Relaxed crystal structures

LiNpSb2 (P4/nmm), relaxed in r2SCAN:
{"group": "P4/nmm", "origin": 2, "cell": {"a": 4.3, "c": 10.994}, "sites": [["Li", "2a", 0.75, 0.25, 0], ["Np", "2c", 0.25, 0.25, 0.2692], ["Sb", "2b", 0.75, 0.25, 0.5], ["Sb", "2c", 0.25, 0.25, 0.8349]]}

LiNdSb2 (P4/nmm), relaxed in r2SCAN:
{"group": "P4/nmm", "origin": 2, "cell": {"a": 4.309, "c": 11.115}, "sites": [["Li", "2a", 0.75, 0.25, 0], ["Nd", "2c", 0.25, 0.25, 0.267], ["Sb", "2b", 0.75, 0.25, 0.5], ["Sb", "2c", 0.25, 0.25, 0.8382]]}

MgSb (P4/nmm), relaxed in r2SCAN:
{"group": "P4/nmm", "origin": 2, "cell": {"a": 4.325, "c": 10.951}, "sites": [["Mg", "2a", 0.75, 0.25, 0], ["Mg", "2c", 0.25, 0.25, 0.2851], ["Sb", "2b", 0.75, 0.25, 0.5], ["Sb", "2c", 0.25, 0.25, 0.8266]]}

Pu2AlSi2 (P4/mbm), relaxed in r2SCAN:
{"group": "P4/mbm", "cell": {"a": 6.772, "c": 4.455}, "sites": [["Pu", "4g", 0.1734, 0.6734, 0], ["Al", "2b", 0, 0, 0.5], ["Si", "4h", 0.3754, 0.8754, 0.5]]}

Pu2AlSi2 (Immm), relaxed in r2SCAN:
{"group": "Immm", "cell": {"a": 4.103, "b": 5.637, "c": 8.904}, "sites": [["Al", "2a", 0, 0, 0], ["Si", "4h", 0, 0.2204, 0.5], ["Pu", "4j", 0.5, 0, 0.2963]]}

VFe6Ge (R-3m), relaxed in r2SCAN:
{"group": "R-3m", "cell": {"a": 4.088, "c": 20.022}, "sites": [["V", "3a", 0, 0, 0], ["Ge", "3b", 0, 0, 0.5], ["Fe", "6c", 0, 0, 0.1231], ["Fe", "6c", 0, 0, 0.2482], ["Fe", "6c", 0, 0, 0.3742]]}
